Relaxed crystal structures

NbOF (R-3m), relaxed in r2SCAN:
{"group": "R-3m", "cell": {"a": 2.934, "c": 31.127}, "sites": [["Nb", "6c", 0, 0, 0.081], ["O", "6c", 0, 0, 0.2896], ["F", "6c", 0, 0, 0.2075]]}

NbOF (P21/c), relaxed in r2SCAN:
{"group": "P2_1/c", "cell": {"a": 5.783, "b": 5.196, "c": 5.9, "beta": 118.95}, "sites": [["Nb", "4e", 0.2064, 1.0107, -0.0066], ["O", "4e", 0.1065, 0.2212, 0.2253], ["F", "4e", 0.3938, 0.7087, 0.2899]]}

NbOF (Pnma), relaxed in r2SCAN:
{"group": "Pbnm", "cell": {"a": 4.906, "b": 10.094, "c": 3.062}, "sites": [["Nb", "4c", -0.0162, -0.1045, 0.25], ["O", "4c", 0.2657, 0.0525, 0.25], ["F", "4c", -0.222, 0.2119, 0.25]]}

NbOF (P21/c), no spin, relaxed in r2SCAN:
{"group": "P2_1/c", "cell": {"a": 6.18, "b": 5.054, "c": 9.997, "beta": 93.54}, "sites": [["Nb", "4e", 0.1213, 0.0054, -0.1026], ["Nb", "4e", 0.6522, -0.0204, -0.1117], ["O", "4e", 0.1049, 0.2741, 0.0569], ["O", "4e", 0.6032, 0.2202, 0.048], ["F", "4e", 0.1403, -0.2379, 0.214], ["F", "4e", 0.6316, -0.2296, 0.2055]]}

NbOF (R-3), relaxed in r2SCAN:
{"group": "R-3", "cell": {"a": 10.652, "c": 7.102}, "sites": [["Nb", "18f", 0.1744, 0.1368, 0.1598], ["O", "18f", 0.303, 0.085, 0.0043], ["F", "18f", 0.041, 0.1723, 0.3369]]}

NbOF (P-1), no spin, relaxed in r2SCAN:
{"group": "P-1", "cell": {"a": 6.52, "b": 6.68, "c": 6.59, "alpha": 109.16, "beta": 106.84, "gamma": 107.4}, "sites": [["Nb", "2i", 0.3306, 0.121, 0.0253], ["Nb", "2i", 0.0179, 0.3346, 0.1228], ["Nb", "2i", 0.1187, 0.0193, 0.3353], ["O", "2i", 0.3108, -0.2119, -0.0814], ["O", "2i", -0.0803, 0.3097, -0.2109], ["O", "2i", -0.2185, -0.0742, 0.3062], ["F", "2i", 0.3769, 0.4641, 0.1713], ["F", "2i", 0.1573, 0.374, 0.4683], ["F", "2i", 0.4644, 0.1684, 0.3791]]}

NbOF (R-3), relaxed in r2SCAN:
{"group": "R-3", "cell": {"a": 7.847, "c": 14.262}, "sites": [["Nb", "18f", 0.2207, 0.0247, 0.0848], ["O", "18f", 0.1991, 0.2339, 0.1617], ["F", "18f", 0.2629, -0.1629, -0.0009]]}

NbOF (P-1), relaxed in r2SCAN:
{"group": "P-1", "cell": {"a": 6.559, "b": 6.585, "c": 6.647, "alpha": 96.16, "beta": 71.64, "gamma": 90.23}, "sites": [["Nb", "2i", 0.2813, -0.1201, 0.0187], ["Nb", "2i", 0.1232, 0.2874, -0.0007], ["Nb", "2i", -0.1026, 0.0373, 0.3192], ["O", "2i", 0.3987, 0.179, -0.0073], ["O", "2i", -0.1763, 0.3961, -0.0032], ["O", "2i", 0.1735, -0.0709, 0.3389], ["F", "2i", -0.3985, 0.1504, 0.3234], ["F", "2i", 0.0017, 0.3329, 0.3297], ["F", "2i", -0.2271, -0.2511, 0.3319]]}

NbOF (P4/mmm), relaxed in r2SCAN:
{"group": "P4/mmm", "cell": {"a": 4.115, "c": 16.339}, "sites": [["Nb", "2f", 0, 0.5, 0], ["Nb", "2h", 0.5, 0.5, 0.1277], ["Nb", "2h", 0.5, 0.5, 0.3844], ["O", "1a", 0, 0, 0], ["O", "4i", 0, 0.5, 0.1277], ["O", "1d", 0.5, 0.5, 0.5], ["F", "2h", 0.5, 0.5, 0.2596], ["F", "4i", 0, 0.5, 0.3785]]}

NbOF (Pmmm), relaxed in r2SCAN:
{"group": "Pmmm", "cell": {"a": 8.182, "b": 8.251, "c": 4.021}, "sites": [["Nb", "1c", 0, 0, 0.5], ["Nb", "2i", 0.2654, 0, 0], ["Nb", "2m", 0, 0.2464, 0], ["O", "2j", 0.2557, 0, 0.5], ["O", "2n", 0, 0.2522, 0.5], ["O", "1b", 0.5, 0, 0], ["F", "1e", 0, 0.5, 0], ["F", "4y", 0.2542, 0.252, 0]]}

NbOF (P4/mmm), relaxed in r2SCAN:
{"group": "P4/mmm", "cell": {"a": 4.154, "c": 63.64}, "sites": [["Nb", "1c", 0.5, 0.5, 0], ["O", "2f", 0, 0.5, 0], ["Nb", "4i", 0, 0.5, 0.0335], ["O", "2g", 0, 0, 0.0329], ["Nb", "2h", 0.5, 0.5, 0.0659], ["O", "4i", 0, 0.5, 0.0666], ["Nb", "4i", 0, 0.5, 0.1011], ["O", "2g", 0, 0, 0.0985], ["Nb", "2h", 0.5, 0.5, 0.1323], ["O", "4i", 0, 0.5, 0.1329], ["F", "2h", 0.5, 0.5, 0.1666], ["Nb", "2h", 0.5, 0.5, 0.1985], ["F", "4i", 0, 0.5, 0.1961], ["O", "2h", 0.5, 0.5, 0.227], ["Nb", "2h", 0.5, 0.5, 0.2589], ["F", "4i", 0, 0.5, 0.2578], ["O", "2h", 0.5, 0.5, 0.2885], ["Nb", "2h", 0.5, 0.5, 0.3189], ["F", "4i", 0, 0.5, 0.3188], ["O", "2h", 0.5, 0.5, 0.3492], ["Nb", "2h", 0.5, 0.5, 0.3793], ["F", "4i", 0, 0.5, 0.3793], ["O", "2h", 0.5, 0.5, 0.4094], ["Nb", "2h", 0.5, 0.5, 0.4397], ["F", "4i", 0, 0.5, 0.4396], ["O", "2h", 0.5, 0.5, 0.4697], ["Nb", "1d", 0.5, 0.5, 0.5], ["F", "2e", 0, 0.5, 0.5]]}

NbOF (P-1), relaxed in r2SCAN:
{"group": "P-1", "cell": {"a": 7.116, "b": 7.061, "c": 6.356, "alpha": 62.6, "beta": 88.95, "gamma": 60.99}, "sites": [["Nb", "2i", -0.0057, 0.0045, 0.2043], ["Nb", "2i", -0.0149, 0.449, -0.2218], ["Nb", "2i", 0.529, 0.473, -0.1834], ["O", "2i", 0.0427, 0.2797, 0.1467], ["O", "2i", 0.0158, 0.3007, -0.4243], ["O", "2i", -0.3174, 0.2018, 0.1843], ["F", "2i", -0.3353, 0.2602, -0.4032], ["F", "2i", -0.3423, 0.6981, -0.3678], ["F", "2i", -0.3223, 0.6735, 0.1565]]}

NbOF (P2/m), relaxed in r2SCAN:
{"group": "P2/m", "cell": {"a": 8.387, "b": 4.045, "c": 8.868, "beta": 113.07}, "sites": [["Nb", "1b", 0, 0.5, 0], ["Nb", "2m", 0.2533, 0, 0.0129], ["Nb", "2m", 0.1096, 0, 0.2467], ["Nb", "1g", 0.5, 0, 0.5], ["O", "2n", 0.2494, 0.5, -0.0015], ["O", "2n", 0.1061, 0.5, 0.2563], ["O", "2m", 0.369, 0, 0.2613], ["F", "2m", -0.1386, 0, 0.2441], ["F", "2m", 0.2656, 0, 0.5122], ["F", "1d", 0.5, 0, 0], ["F", "1h", 0.5, 0.5, 0.5]]}

NbOF (P2/m), relaxed in r2SCAN:
{"group": "P2/m", "cell": {"a": 13.066, "b": 4.048, "c": 10.49, "beta": 91.91}, "sites": [["Nb", "2n", -0.2899, 0.5, -0.2969], ["Nb", "2m", -0.1385, 0, -0.24], ["Nb", "2m", -0.4436, 0, -0.3616], ["Nb", "2m", -0.3211, 0, -0.108], ["Nb", "2m", -0.2616, 0, -0.4853], ["Nb", "2m", -0.1741, 0, 0.1332], ["O", "2n", -0.1333, 0.5, -0.2445], ["O", "2n", -0.4467, 0.5, -0.3449], ["O", "2n", -0.3252, 0.5, -0.1028], ["O", "2n", -0.2515, 0.5, -0.4874], ["O", "2m", -0.1606, 0, -0.0457], ["O", "2m", -0.4081, 0, -0.5473], ["F", "2m", -0.1038, 0, -0.4303], ["F", "2m", -0.4731, 0, -0.1612], ["F", "2m", -0.3289, 0, 0.0975], ["F", "2m", -0.0233, 0, 0.1844], ["F", "2m", -0.2105, 0, 0.3161], ["F", "2n", -0.1735, 0.5, 0.1474]]}

NbOF (P-1), relaxed in r2SCAN:
{"group": "P-1", "cell": {"a": 6.631, "b": 7.812, "c": 9.937, "alpha": 90.41, "beta": 104.35, "gamma": 89.69}, "sites": [["Nb", "1a", 0, 0, 0], ["Nb", "1h", 0.5, 0.5, 0.5], ["Nb", "2i", 0.3319, 0.2265, 0.1393], ["Nb", "2i", -0.2143, 0.0581, 0.2103], ["Nb", "2i", -0.0942, 0.3425, 0.069], ["Nb", "2i", 0.223, -0.0615, 0.2786], ["Nb", "2i", 0.1154, 0.2701, 0.3472], ["O", "2i", 0.2753, 0.0848, -0.0406], ["O", "2i", -0.156, 0.2083, -0.1088], ["O", "2i", 0.1891, 0.4287, 0.0356], ["O", "2i", 0.4898, 0.0152, 0.2489], ["O", "2i", -0.3618, 0.2706, 0.1168], ["O", "2i", 0.4033, 0.3666, 0.3295], ["F", "2i", -0.055, -0.1469, 0.3281], ["F", "2i", -0.1515, 0.1967, 0.3979], ["F", "2i", -0.0262, 0.4861, 0.2549], ["F", "2i", 0.2741, 0.0739, 0.4653], ["F", "2i", 0.2327, 0.4426, 0.5375], ["F", "2i", 0.3772, -0.2939, 0.4004]]}

NbOF (P-1), relaxed in HSE06:
{"group": "P-1", "cell": {"a": 6.618, "b": 7.805, "c": 10.002, "alpha": 90.6, "beta": 104.65, "gamma": 89.63}, "sites": [["Nb", "1a", 0, 0, 0], ["Nb", "1h", 0.5, 0.5, 0.5], ["Nb", "2i", 0.3308, 0.2266, 0.1383], ["Nb", "2i", -0.2141, 0.0588, 0.2067], ["Nb", "2i", -0.093, 0.3412, 0.0682], ["Nb", "2i", 0.2239, -0.059, 0.2751], ["Nb", "2i", 0.1155, 0.2696, 0.3434], ["O", "2i", 0.274, 0.0853, -0.0393], ["O", "2i", -0.157, 0.2065, -0.1076], ["O", "2i", 0.1869, 0.4293, 0.0363], ["O", "2i", 0.4904, 0.0177, 0.246], ["O", "2i", -0.3618, 0.2691, 0.1157], ["O", "2i", 0.4031, 0.3677, 0.331], ["F", "2i", -0.0527, -0.1453, 0.3237], ["F", "2i", -0.1483, 0.1944, 0.3939], ["F", "2i", -0.0292, 0.4836, 0.2529], ["F", "2i", 0.2736, 0.0744, 0.4604], ["F", "2i", 0.2338, 0.4424, 0.5346], ["F", "2i", 0.3793, -0.2953, 0.4011]]}

NbOF (P2/m), relaxed in HSE06:
{"group": "P2/m", "cell": {"a": 8.356, "b": 4.034, "c": 8.894, "beta": 112.96}, "sites": [["Nb", "1b", 0, 0.5, 0], ["Nb", "2m", 0.2533, 0, 0.0152], ["Nb", "2m", 0.1075, 0, 0.2457], ["Nb", "1g", 0.5, 0, 0.5], ["O", "2n", 0.2501, 0.5, 0.002], ["O", "2n", 0.1021, 0.5, 0.2533], ["O", "2m", 0.3667, 0, 0.2634], ["F", "2m", -0.1425, 0, 0.2393], ["F", "2m", 0.2587, 0, 0.5056], ["F", "1d", 0.5, 0, 0], ["F", "1h", 0.5, 0.5, 0.5]]}

NbOF (P-1), relaxed in r2SCAN:
{"group": "P-1", "cell": {"a": 6.014, "b": 7.4, "c": 7.847, "alpha": 104.08, "beta": 102.45, "gamma": 91.1}, "sites": [["Nb", "2i", 0.0921, 0.4984, 0.2839], ["Nb", "2i", 0.2523, 0.1468, 0.9227], ["Nb", "2i", 0.2909, 0.8543, 0.0806], ["Nb", "2i", 0.4256, 0.8213, 0.7585], ["O", "1a", 0, 0, 0], ["O", "1g", 0, 0.5, 0.5], ["O", "2i", 0.0359, 0.689, 0.1663], ["O", "2i", 0.1865, 0.6625, 0.8318], ["O", "2i", 0.3007, 0.3401, 0.1805], ["F", "2i", 0.1582, 0.9699, 0.6634], ["F", "2i", 0.354, 0.029, 0.3393], ["F", "2i", 0.3629, 0.653, 0.4733], ["F", "2i", 0.4557, 0.3116, 0.8268]]}
